Relaxed structures from a DFT study of Si substituting for Ir at the Σ3 (111)[1-10] symmetric tilt grain boundary in CsCl-type IrAl

They can include metastable forms and reference structures, such as a clean host or a free molecule. Learned potentials proposed many of the starting structures, and made any amorphous part.

A periodic cell (Al64Ir63Si), relaxed in r2SCAN:
128
Lattice="11.9744 0 0 0 11.9744 0 0 0 11.9744" pbc="T T T"
Ir 2.977 0.001 0.002
Ir 5.986 0 0.001
Ir 8.995 -0.001 0.001
Ir -0.001 2.977 0.002
Ir 2.996 2.997 0.001
Ir 5.986 2.994 0.001
Ir 8.976 2.997 0.001
Ir 2.992 5.988 0.001
Ir 5.986 5.987 0.001
Ir 8.979 5.987 0.001
Ir 11.973 5.988 0.001
Ir 2.995 8.978 0.001
Ir 5.985 8.981 0.001
Ir 8.975 8.977 0
Ir 11.972 9 0.001
Si 11.972 11.973 0.005
Al 1.508 1.51 1.51
Al 4.488 1.494 1.494
Al 7.484 1.494 1.494
Al 10.463 1.51 1.51
Al 1.491 4.49 1.494
Al 4.488 4.491 1.497
Al 7.483 4.49 1.497
Al 10.48 4.49 1.493
Al 1.491 7.485 1.493
Al 4.488 7.484 1.497
Al 7.483 7.484 1.497
Al 10.48 7.485 1.494
Al 1.508 10.464 1.51
Al 4.487 10.481 1.494
Al 7.484 10.48 1.494
Al 10.462 10.464 1.511
Ir 2.996 0.001 2.998
Ir 5.986 0 2.995
Ir 8.975 0 2.998
Ir 11.973 0.001 2.977
Ir 2.997 2.998 2.999
Ir 5.986 2.993 2.994
Ir 8.975 2.998 2.999
Ir 11.973 2.998 2.998
Ir 2.992 5.988 2.994
Ir 5.986 5.987 2.993
Ir 8.979 5.987 2.994
Ir 11.973 5.988 2.995
Ir 2.996 8.977 2.999
Ir 5.985 8.981 2.994
Ir 8.974 8.977 2.999
Ir 11.973 8.977 2.998
Al 1.492 1.494 4.489
Al 4.489 1.497 4.491
Al 7.483 1.497 4.491
Al 10.479 1.494 4.489
Al 1.495 4.491 4.491
Al 4.49 4.492 4.492
Al 7.482 4.492 4.492
Al 10.477 4.491 4.491
Al 1.495 7.484 4.491
Al 4.49 7.483 4.492
Al 7.482 7.483 4.492
Al 10.476 7.484 4.491
Al 1.492 10.481 4.489
Al 4.489 10.477 4.491
Al 7.482 10.477 4.491
Al 10.479 10.481 4.489
Ir 2.992 0 5.987
Ir 5.986 0 5.988
Ir 8.979 0 5.988
Ir 11.973 0 5.985
Ir 2.992 2.993 5.988
Ir 5.986 2.993 5.988
Ir 8.98 2.993 5.988
Ir 11.973 2.994 5.988
Ir 2.991 5.987 5.988
Ir 5.986 5.987 5.988
Ir 8.98 5.987 5.988
Ir 11.973 5.987 5.988
Ir 2.992 8.982 5.988
Ir 5.986 8.982 5.988
Ir 8.979 8.981 5.988
Ir 11.973 8.981 5.987
Al 1.491 1.494 7.486
Al 4.488 1.497 7.485
Al 7.483 1.497 7.485
Al 10.48 1.494 7.486
Al 1.495 4.49 7.485
Al 4.489 4.492 7.484
Al 7.482 4.491 7.484
Al 10.477 4.49 7.485
Al 1.495 7.484 7.485
Al 4.489 7.483 7.484
Al 7.482 7.483 7.484
Al 10.477 7.484 7.485
Al 1.492 10.481 7.485
Al 4.488 10.478 7.485
Al 7.483 10.477 7.485
Al 10.48 10.481 7.485
Ir 2.996 0 8.978
Ir 5.986 0 8.981
Ir 8.976 0 8.977
Ir 11.973 -0.001 8.993
Ir 2.996 2.997 8.978
Ir 5.986 2.993 8.982
Ir 8.976 2.997 8.978
Ir 11.973 2.997 8.978
Ir 2.992 5.987 8.982
Ir 5.986 5.987 8.983
Ir 8.98 5.987 8.982
Ir 11.973 5.987 8.981
Ir 2.996 8.977 8.977
Ir 5.986 8.982 8.982
Ir 8.975 8.977 8.977
Ir 11.973 8.978 8.978
Al 1.505 1.508 10.467
Al 4.487 1.494 10.482
Al 7.484 1.493 10.482
Al 10.466 1.508 10.468
Al 1.491 4.49 10.482
Al 4.488 4.491 10.479
Al 7.483 4.49 10.479
Al 10.481 4.49 10.483
Al 1.491 7.485 10.482
Al 4.488 7.484 10.479
Al 7.483 7.484 10.479
Al 10.48 7.485 10.482
Al 1.506 10.467 10.467
Al 4.487 10.481 10.482
Al 7.484 10.481 10.482
Al 10.465 10.466 10.466

A periodic cell (Al64Ir63Si), relaxed in r2SCAN with the first 20 atoms held:
128
Lattice="8.4672 0 0 4.2336 7.3328 0 0 0 28.9184" pbc="T T T"
Al 3.175 0.611 0
Al 7.409 0.611 0
Al 5.292 4.277 0
Al 9.526 4.277 0
Ir 3.175 3.055 1.289
Ir 7.409 3.055 1.289
Ir 5.292 6.722 1.289
Ir 9.526 6.722 1.289
Al 1.058 1.833 1.959
Al 5.292 1.833 1.959
Al 3.175 5.5 1.959
Al 7.409 5.5 1.959
Al 1.058 1.833 26.959
Al 5.292 1.833 26.959
Al 3.175 5.5 26.959
Al 7.409 5.5 26.959
Ir 3.175 3.055 27.63
Ir 7.409 3.055 27.63
Ir 5.292 6.722 27.63
Ir 9.526 6.722 27.63
Ir 3.175 0.611 2.973
Ir 7.408 0.611 2.976
Ir 5.291 4.277 2.976
Ir 9.525 4.277 2.976
Al 3.175 3.056 3.79
Al 7.409 3.055 3.785
Al 5.292 6.722 3.79
Al 9.526 6.721 3.79
Ir 1.058 1.834 4.671
Ir 5.292 1.833 4.671
Ir 3.175 5.5 4.672
Ir 7.409 5.499 4.671
Al 3.175 0.611 5.488
Al 7.409 0.608 5.499
Al 5.29 4.279 5.499
Al 9.529 4.279 5.499
Ir 3.176 3.058 6.394
Ir 7.41 3.056 6.386
Ir 5.29 6.721 6.394
Ir 9.528 6.721 6.395
Al 1.059 1.834 7.234
Al 5.294 1.834 7.234
Al 3.176 5.5 7.243
Al 7.409 5.5 7.234
Ir 3.176 0.611 8.074
Ir 7.41 0.608 8.109
Ir 5.29 4.28 8.108
Ir 9.53 4.28 8.109
Al 3.177 3.055 9
Al 7.41 3.056 8.953
Al 5.294 6.723 9.001
Al 9.527 6.723 9.001
Ir 1.067 1.829 9.814
Ir 5.286 1.83 9.814
Ir 7.41 5.508 9.814
Ir 3.178 5.501 9.86
Al 3.179 0.613 10.602
Al 7.411 0.584 10.698
Al 5.27 4.293 10.697
Al 9.551 4.292 10.698
Ir 7.409 3.055 11.444
Ir 3.177 2.929 11.614
Ir 5.409 6.789 11.62
Ir 9.417 6.786 11.614
Al 5.401 1.896 12.458
Al 9.416 1.899 12.459
Al 7.411 5.371 12.458
Al 3.176 5.5 12.508
Si 3.175 0.61 13.194
Ir 7.408 0.614 13.17
Ir 5.294 4.276 13.169
Ir 9.525 4.278 13.17
Al 7.412 3.058 14.522
Al 3.177 3.205 14.547
Al 5.164 6.648 14.545
Al 9.656 6.648 14.546
Ir 3.178 0.612 15.524
Ir 7.412 0.615 15.778
Ir 5.297 4.279 15.779
Ir 9.528 4.279 15.779
Al 1.077 1.826 16.38
Al 5.278 1.826 16.38
Al 3.178 5.502 16.448
Al 7.411 5.52 16.38
Ir 3.178 3.04 17.397
Ir 7.411 3.057 17.414
Ir 5.31 6.733 17.397
Ir 9.513 6.732 17.396
Al 3.178 0.613 18.177
Al 7.411 0.623 18.25
Al 5.303 4.274 18.25
Al 9.52 4.275 18.25
Ir 1.069 1.83 19.102
Ir 5.285 1.83 19.102
Ir 3.178 5.502 19.107
Ir 7.411 5.511 19.102
Al 3.177 3.053 19.938
Al 7.411 3.057 19.935
Al 5.298 6.726 19.938
Al 9.524 6.726 19.938
Ir 3.177 0.612 20.821
Ir 7.41 0.612 20.827
Ir 5.293 4.279 20.827
Ir 9.527 4.279 20.826
Al 1.062 1.833 21.677
Al 5.292 1.833 21.677
Al 3.177 5.501 21.685
Al 7.41 5.503 21.677
Ir 3.176 3.057 22.533
Ir 7.41 3.056 22.532
Ir 5.293 6.723 22.533
Ir 9.527 6.723 22.533
Al 3.176 0.612 23.417
Al 7.41 0.612 23.422
Al 5.293 4.278 23.423
Al 9.526 4.278 23.423
Ir 1.059 1.834 24.25
Ir 5.292 1.834 24.25
Ir 3.176 5.5 24.253
Ir 7.409 5.5 24.25
Al 3.176 3.056 25.13
Al 7.409 3.056 25.129
Al 5.293 6.723 25.13
Al 9.526 6.722 25.13
Ir 3.175 0.611 25.944
Ir 7.409 0.611 25.946
Ir 5.292 4.277 25.946
Ir 9.525 4.277 25.947

A periodic cell (Al64Ir63Si), relaxed in r2SCAN with the first 20 atoms held:
128
Lattice="8.4672 0 0 4.2336 7.3328 0 0 0 28.9184" pbc="T T T"
Al 3.175 0.611 0
Al 7.409 0.611 0
Al 5.292 4.277 0
Al 9.526 4.277 0
Ir 3.175 3.055 1.289
Ir 7.409 3.055 1.289
Ir 5.292 6.722 1.289
Ir 9.526 6.722 1.289
Al 1.058 1.833 1.959
Al 5.292 1.833 1.959
Al 3.175 5.5 1.959
Al 7.409 5.5 1.959
Al 1.058 1.833 26.959
Al 5.292 1.833 26.959
Al 3.175 5.5 26.959
Al 7.409 5.5 26.959
Ir 3.175 3.055 27.63
Ir 7.409 3.055 27.63
Ir 5.292 6.722 27.63
Ir 9.526 6.722 27.63
Ir 3.175 0.614 2.957
Ir 7.408 0.611 2.958
Ir 5.29 4.276 2.957
Ir 9.528 4.276 2.957
Al 3.176 3.056 3.786
Al 7.409 3.059 3.776
Al 5.295 6.721 3.776
Al 9.524 6.721 3.777
Ir 1.059 1.834 4.645
Ir 5.292 1.834 4.645
Ir 3.176 5.5 4.645
Ir 7.409 5.5 4.638
Al 3.176 0.613 5.478
Al 7.41 0.612 5.472
Al 5.292 4.277 5.478
Al 9.528 4.277 5.478
Ir 3.176 3.056 6.375
Ir 7.41 3.07 6.351
Ir 5.305 6.715 6.351
Ir 9.514 6.715 6.351
Al 5.298 1.831 7.202
Al 9.523 1.832 7.201
Al 7.41 5.5 7.22
Al 11.644 5.506 7.202
Ir 7.41 0.612 8.015
Ir 3.176 0.619 8.066
Ir 5.287 4.275 8.066
Ir 9.533 4.274 8.066
Al 7.411 3.063 8.934
Al 5.299 6.72 8.934
Al 9.523 6.72 8.934
Al 3.178 3.057 9.059
Ir 5.312 1.825 9.75
Ir 9.51 1.825 9.748
Ir 11.645 5.521 9.75
Ir 7.411 5.501 9.79
Al 7.412 0.613 10.633
Al 3.178 0.699 10.645
Al 5.221 4.237 10.646
Al 9.603 4.236 10.645
Ir 7.412 3.078 11.473
Ir 5.313 6.713 11.473
Ir 9.511 6.713 11.473
Al 5.393 1.778 12.415
Al 9.433 1.78 12.414
Al 11.645 5.615 12.415
Si 3.177 3.057 12.507
Al 7.413 5.502 12.459
Ir 3.179 0.726 13.124
Ir 5.197 4.223 13.127
Ir 9.627 4.224 13.124
Ir 7.414 0.615 13.184
Al 7.417 3.089 14.513
Al 5.325 6.712 14.513
Al 9.501 6.708 14.511
Al 3.177 3.056 14.952
Ir 3.18 0.594 15.779
Ir 7.413 0.614 15.757
Ir 5.313 4.29 15.777
Ir 9.513 4.29 15.779
Al 5.309 1.828 16.45
Al 9.517 1.828 16.449
Al 7.414 5.502 16.433
Al 11.647 5.517 16.45
Ir 7.413 3.054 17.45
Ir 5.293 6.726 17.45
Ir 3.18 3.058 17.498
Ir 9.534 6.726 17.45
Al 3.18 0.607 18.27
Al 7.413 0.614 18.265
Al 5.302 4.283 18.27
Al 9.525 4.284 18.27
Ir 1.063 1.836 19.147
Ir 5.296 1.836 19.147
Ir 3.179 5.502 19.147
Ir 7.413 5.502 19.142
Al 3.179 3.058 20.004
Al 7.412 3.055 19.971
Al 5.294 6.725 19.971
Al 9.531 6.725 19.971
Ir 3.178 0.611 20.859
Ir 7.412 0.613 20.856
Ir 5.297 4.28 20.859
Ir 9.527 4.28 20.859
Al 1.06 1.834 21.709
Al 5.297 1.834 21.708
Al 3.178 5.503 21.708
Al 7.412 5.501 21.708
Ir 3.178 3.057 22.564
Ir 7.411 3.057 22.558
Ir 5.295 6.723 22.558
Ir 9.528 6.723 22.558
Al 3.177 0.611 23.443
Al 7.411 0.612 23.441
Al 5.295 4.279 23.443
Al 9.527 4.279 23.443
Ir 1.06 1.834 24.27
Ir 5.293 1.834 24.27
Ir 3.177 5.501 24.27
Ir 7.41 5.5 24.27
Al 3.176 3.056 25.144
Al 7.41 3.056 25.142
Al 5.293 6.723 25.142
Al 9.527 6.723 25.141
Ir 3.176 0.611 25.959
Ir 7.409 0.611 25.958
Ir 5.293 4.278 25.959
Ir 9.526 4.278 25.959

A slab (Al64Ir63Si), relaxed in r2SCAN with the first 20 atoms held:
128
Lattice="8.4672 0 0 4.2336 7.3328 0 0 0 40.12" pbc="T T F"
Al 5.289 1.839 17.598
Al 9.523 1.839 17.598
Al 7.406 5.506 17.598
Al 11.639 5.506 17.598
Ir 3.172 3.061 18.259
Ir 7.406 3.061 18.259
Ir 5.289 6.728 18.259
Ir 9.523 6.728 18.259
Al 3.172 0.617 19.563
Al 7.406 0.617 19.563
Al 5.289 4.283 19.563
Al 9.523 4.283 19.563
Ir 3.172 3.061 20.841
Ir 7.406 3.061 20.841
Ir 5.289 6.728 20.841
Ir 9.523 6.728 20.841
Al 5.289 1.839 21.519
Al 9.523 1.839 21.519
Al 7.406 5.506 21.519
Al 11.639 5.506 21.519
Si 3.168 3.064 6.067
Ir 3.168 0.747 6.449
Ir 5.177 4.221 6.449
Ir 9.627 4.221 6.449
Ir 7.402 0.619 6.518
Al 5.307 1.827 7.14
Al 9.497 1.827 7.14
Al 7.402 5.509 7.119
Al 11.636 5.532 7.14
Ir 7.402 3.107 8.037
Ir 5.322 6.707 8.037
Ir 9.482 6.707 8.036
Al 7.403 0.618 8.907
Al 3.169 0.735 8.854
Al 5.183 4.225 8.854
Al 9.622 4.225 8.854
Ir 5.297 1.834 9.782
Ir 9.508 1.834 9.782
Ir 7.403 5.507 9.756
Ir 11.636 5.519 9.782
Al 3.169 3.062 10.457
Al 7.403 3.072 10.569
Al 5.294 6.724 10.568
Al 9.512 6.724 10.568
Ir 3.17 0.624 11.473
Ir 7.403 0.618 11.522
Ir 5.281 4.281 11.473
Ir 9.525 4.281 11.473
Al 5.291 1.838 12.329
Al 9.517 1.838 12.329
Al 7.404 5.506 12.31
Al 11.637 5.511 12.329
Ir 3.17 3.062 13.165
Ir 7.404 3.075 13.185
Ir 5.298 6.722 13.185
Ir 9.51 6.722 13.185
Al 3.171 0.619 14.057
Al 7.404 0.618 14.065
Al 5.286 4.284 14.057
Al 9.522 4.284 14.057
Ir 5.288 1.84 14.895
Ir 9.521 1.84 14.895
Ir 7.404 5.506 14.901
Ir 11.638 5.506 14.895
Al 3.171 3.062 15.755
Al 7.405 3.064 15.763
Al 5.29 6.727 15.763
Al 9.52 6.727 15.763
Ir 3.172 0.62 16.586
Ir 7.405 0.618 16.585
Ir 5.286 4.283 16.586
Ir 9.524 4.283 16.586
Ir 3.172 0.617 22.522
Ir 7.406 0.617 22.522
Ir 5.289 4.283 22.522
Ir 9.523 4.283 22.522
Al 3.172 3.06 23.339
Al 7.406 3.06 23.339
Al 5.289 6.726 23.339
Al 9.523 6.726 23.339
Ir 5.289 1.838 24.214
Ir 9.523 1.838 24.214
Ir 7.406 5.504 24.214
Ir 11.64 5.504 24.214
Al 3.172 0.615 25.048
Al 7.406 0.615 25.048
Al 5.289 4.281 25.048
Al 9.523 4.281 25.048
Ir 3.172 3.059 25.925
Ir 7.406 3.059 25.925
Ir 5.289 6.725 25.925
Ir 9.523 6.725 25.925
Al 5.289 1.836 26.792
Al 9.523 1.836 26.792
Al 7.406 5.503 26.792
Al 11.64 5.503 26.792
Ir 3.172 0.613 27.632
Ir 7.406 0.613 27.633
Ir 5.289 4.28 27.632
Ir 9.523 4.28 27.632
Al 3.172 3.057 28.51
Al 7.406 3.057 28.51
Al 5.289 6.724 28.51
Al 9.523 6.724 28.51
Ir 5.289 1.834 29.347
Ir 9.523 1.834 29.347
Ir 7.406 5.5 29.347
Ir 11.64 5.5 29.347
Al 3.172 0.613 30.26
Al 7.406 0.613 30.26
Al 5.289 4.279 30.26
Al 9.523 4.279 30.26
Ir 3.172 3.056 31.018
Ir 7.406 3.056 31.018
Ir 5.289 6.723 31.018
Ir 9.523 6.723 31.018
Al 5.289 1.836 32.158
Al 9.523 1.836 32.159
Al 7.406 5.502 32.158
Al 11.64 5.502 32.159
Ir 3.173 0.614 32.749
Ir 7.406 0.614 32.749
Ir 5.289 4.281 32.749
Ir 9.523 4.281 32.749
Al 3.173 3.055 33.624
Al 7.406 3.055 33.624
Al 5.289 6.722 33.624
Al 9.523 6.722 33.624

A slab (Al64Ir63Si), relaxed in r2SCAN with the first 20 atoms held:
128
Lattice="8.4672 0 0 4.2336 7.3328 0 0 0 40.12" pbc="T T F"
Al 5.289 1.839 17.598
Al 9.523 1.839 17.598
Al 7.406 5.506 17.598
Al 11.639 5.506 17.598
Ir 3.172 3.061 18.259
Ir 7.406 3.061 18.259
Ir 5.289 6.728 18.259
Ir 9.523 6.728 18.259
Al 3.172 0.617 19.563
Al 7.406 0.617 19.563
Al 5.289 4.283 19.563
Al 9.523 4.283 19.563
Ir 3.172 3.061 20.841
Ir 7.406 3.061 20.841
Ir 5.289 6.728 20.841
Ir 9.523 6.728 20.841
Al 5.289 1.839 21.519
Al 9.523 1.839 21.519
Al 7.406 5.506 21.519
Al 11.639 5.506 21.519
Ir 7.406 0.643 6.526
Ir 5.314 4.267 6.527
Ir 9.497 4.267 6.527
Al 11.639 5.502 7.027
Al 1.082 1.82 7.106
Al 5.262 1.82 7.106
Al 7.406 5.535 7.104
Ir 3.172 3.033 8.039
Ir 5.31 6.737 8.04
Ir 9.501 6.737 8.04
Ir 7.406 3.058 8.084
Al 3.172 0.613 8.681
Al 7.406 0.613 8.903
Al 5.289 4.28 8.904
Al 9.523 4.28 8.904
Ir 1.066 1.829 9.767
Ir 5.278 1.829 9.767
Ir 7.406 5.515 9.767
Ir 11.639 5.502 9.8
Al 3.172 3.051 10.561
Al 7.406 3.058 10.573
Al 5.295 6.727 10.561
Al 9.517 6.727 10.561
Ir 3.172 0.614 11.465
Ir 7.406 0.62 11.489
Ir 5.294 4.277 11.489
Ir 9.517 4.277 11.489
Al 1.059 1.834 12.321
Al 5.285 1.834 12.321
Al 7.406 5.506 12.321
Al 11.639 5.502 12.331
Ir 3.172 3.06 13.177
Ir 7.406 3.058 13.188
Ir 5.288 6.724 13.177
Ir 9.524 6.724 13.177
Al 3.172 0.615 14.047
Al 7.406 0.616 14.064
Al 5.29 4.28 14.064
Al 9.522 4.28 14.064
Ir 5.288 1.836 14.894
Ir 9.524 1.836 14.894
Ir 7.406 5.506 14.894
Ir 11.639 5.504 14.896
Al 3.172 3.059 15.763
Al 7.406 3.06 15.765
Al 5.29 6.726 15.763
Al 9.522 6.726 15.763
Ir 3.172 0.617 16.582
Ir 7.406 0.616 16.586
Ir 5.289 4.283 16.586
Ir 9.523 4.283 16.586
Ir 3.173 0.619 22.525
Ir 7.406 0.618 22.524
Ir 5.289 4.285 22.525
Ir 9.523 4.285 22.525
Al 3.173 3.062 23.339
Al 7.406 3.061 23.337
Al 5.288 6.729 23.337
Al 9.524 6.729 23.337
Ir 5.29 1.841 24.22
Ir 9.523 1.841 24.22
Ir 7.406 5.507 24.213
Ir 11.64 5.507 24.22
Al 3.173 0.621 25.048
Al 7.407 0.619 25.043
Al 5.288 4.284 25.048
Al 9.525 4.284 25.048
Ir 3.173 3.063 25.936
Ir 7.407 3.059 25.932
Ir 5.287 6.732 25.932
Ir 9.527 6.732 25.932
Al 5.287 1.843 26.793
Al 9.527 1.843 26.793
Al 7.407 5.508 26.756
Al 11.64 5.503 26.793
Ir 3.173 0.621 27.645
Ir 7.407 0.619 27.646
Ir 5.289 4.285 27.645
Ir 9.525 4.285 27.645
Al 3.174 3.063 28.519
Al 7.407 3.057 28.507
Al 5.285 6.733 28.506
Al 9.529 6.733 28.506
Ir 7.407 5.508 29.307
Ir 1.067 1.848 29.377
Ir 5.28 1.848 29.377
Ir 3.174 5.496 29.377
Al 7.407 0.62 30.235
Al 3.174 0.626 30.272
Al 5.286 4.284 30.273
Al 9.529 4.284 30.273
Ir 7.407 3.049 31.041
Ir 5.277 6.738 31.04
Ir 9.537 6.738 31.04
Ir 3.174 3.065 31.103
Al 7.407 5.509 31.774
Al 1.077 1.854 32.166
Al 5.271 1.854 32.166
Al 3.174 5.486 32.167
Ir 7.407 0.62 32.745
Ir 3.174 0.514 32.819
Ir 5.383 4.34 32.82
Ir 9.432 4.34 32.82
Al 7.408 2.928 33.626
Al 3.174 3.064 33.632
Al 5.172 6.8 33.625
Al 9.643 6.8 33.625
Si 7.407 5.509 34.262

A slab (Al64Ir63Si), relaxed in r2SCAN with the first 20 atoms held:
128
Lattice="8.4672 0 0 4.2336 7.3328 0 0 0 40.12" pbc="T T F"
Al 5.289 1.839 17.598
Al 9.523 1.839 17.598
Al 7.406 5.506 17.598
Al 11.639 5.506 17.598
Ir 3.172 3.061 18.259
Ir 7.406 3.061 18.259
Ir 5.289 6.728 18.259
Ir 9.523 6.728 18.259
Al 3.172 0.617 19.563
Al 7.406 0.617 19.563
Al 5.289 4.283 19.563
Al 9.523 4.283 19.563
Ir 3.172 3.061 20.841
Ir 7.406 3.061 20.841
Ir 5.289 6.728 20.841
Ir 9.523 6.728 20.841
Al 5.289 1.839 21.519
Al 9.523 1.839 21.519
Al 7.406 5.506 21.519
Al 11.639 5.506 21.519
Si 3.172 0.616 6.446
Ir 7.406 0.612 6.496
Ir 5.285 4.284 6.499
Ir 9.528 4.285 6.499
Al 5.378 1.888 7.087
Al 9.433 1.889 7.087
Al 7.406 5.401 7.085
Al 11.64 5.505 7.057
Ir 3.172 2.922 7.989
Ir 5.405 6.793 7.991
Ir 9.406 6.793 7.99
Ir 7.406 3.061 8.09
Al 7.406 0.59 8.869
Al 5.267 4.293 8.871
Al 9.545 4.293 8.871
Al 3.172 0.614 8.984
Ir 11.64 5.504 9.723
Ir 5.293 1.839 9.763
Ir 9.519 1.839 9.763
Ir 7.406 5.5 9.763
Al 3.172 3.063 10.549
Al 7.406 3.06 10.587
Al 5.287 6.725 10.55
Al 9.525 6.725 10.55
Ir 3.172 0.616 11.5
Ir 7.406 0.614 11.47
Ir 5.287 4.283 11.47
Ir 9.525 4.283 11.47
Al 5.292 1.839 12.324
Al 9.52 1.839 12.324
Al 7.406 5.502 12.324
Al 11.64 5.505 12.315
Ir 3.172 3.063 13.171
Ir 7.406 3.061 13.181
Ir 5.287 6.726 13.171
Ir 9.525 6.726 13.171
Al 3.172 0.617 14.071
Al 7.406 0.615 14.059
Al 5.288 4.284 14.059
Al 9.524 4.284 14.059
Ir 5.29 1.839 14.891
Ir 9.522 1.839 14.891
Ir 7.406 5.505 14.891
Ir 11.64 5.505 14.886
Al 3.172 3.061 15.762
Al 7.406 3.061 15.767
Al 5.289 6.727 15.763
Al 9.523 6.727 15.763
Ir 3.172 0.618 16.585
Ir 7.406 0.617 16.581
Ir 5.288 4.284 16.581
Ir 9.523 4.284 16.581
Ir 3.172 0.617 22.522
Ir 7.406 0.617 22.522
Ir 5.289 4.283 22.521
Ir 9.523 4.283 22.521
Al 3.172 3.06 23.339
Al 7.406 3.06 23.339
Al 5.289 6.726 23.339
Al 9.523 6.726 23.339
Ir 5.289 1.838 24.214
Ir 9.523 1.838 24.214
Ir 7.406 5.504 24.214
Ir 11.639 5.504 24.214
Al 3.172 0.615 25.048
Al 7.406 0.615 25.048
Al 5.289 4.281 25.048
Al 9.523 4.281 25.048
Ir 3.172 3.059 25.925
Ir 7.406 3.059 25.925
Ir 5.289 6.725 25.925
Ir 9.523 6.725 25.925
Al 5.289 1.836 26.792
Al 9.523 1.836 26.792
Al 7.406 5.502 26.792
Al 11.639 5.502 26.792
Ir 3.172 0.613 27.633
Ir 7.406 0.613 27.633
Ir 5.289 4.279 27.633
Ir 9.523 4.279 27.633
Al 3.172 3.057 28.51
Al 7.406 3.057 28.51
Al 5.289 6.723 28.51
Al 9.523 6.723 28.51
Ir 5.289 1.834 29.348
Ir 9.523 1.834 29.348
Ir 7.406 5.5 29.348
Ir 11.639 5.5 29.348
Al 3.172 0.612 30.261
Al 7.406 0.612 30.261
Al 5.289 4.279 30.261
Al 9.523 4.279 30.261
Ir 3.172 3.056 31.019
Ir 7.406 3.056 31.019
Ir 5.289 6.722 31.019
Ir 9.523 6.722 31.019
Al 5.289 1.835 32.159
Al 9.523 1.835 32.159
Al 7.406 5.502 32.159
Al 11.639 5.502 32.159
Ir 3.172 0.614 32.749
Ir 7.406 0.614 32.749
Ir 5.289 4.28 32.749
Ir 9.523 4.28 32.749
Al 3.172 3.054 33.624
Al 7.406 3.054 33.624
Al 5.289 6.721 33.625
Al 9.523 6.721 33.624
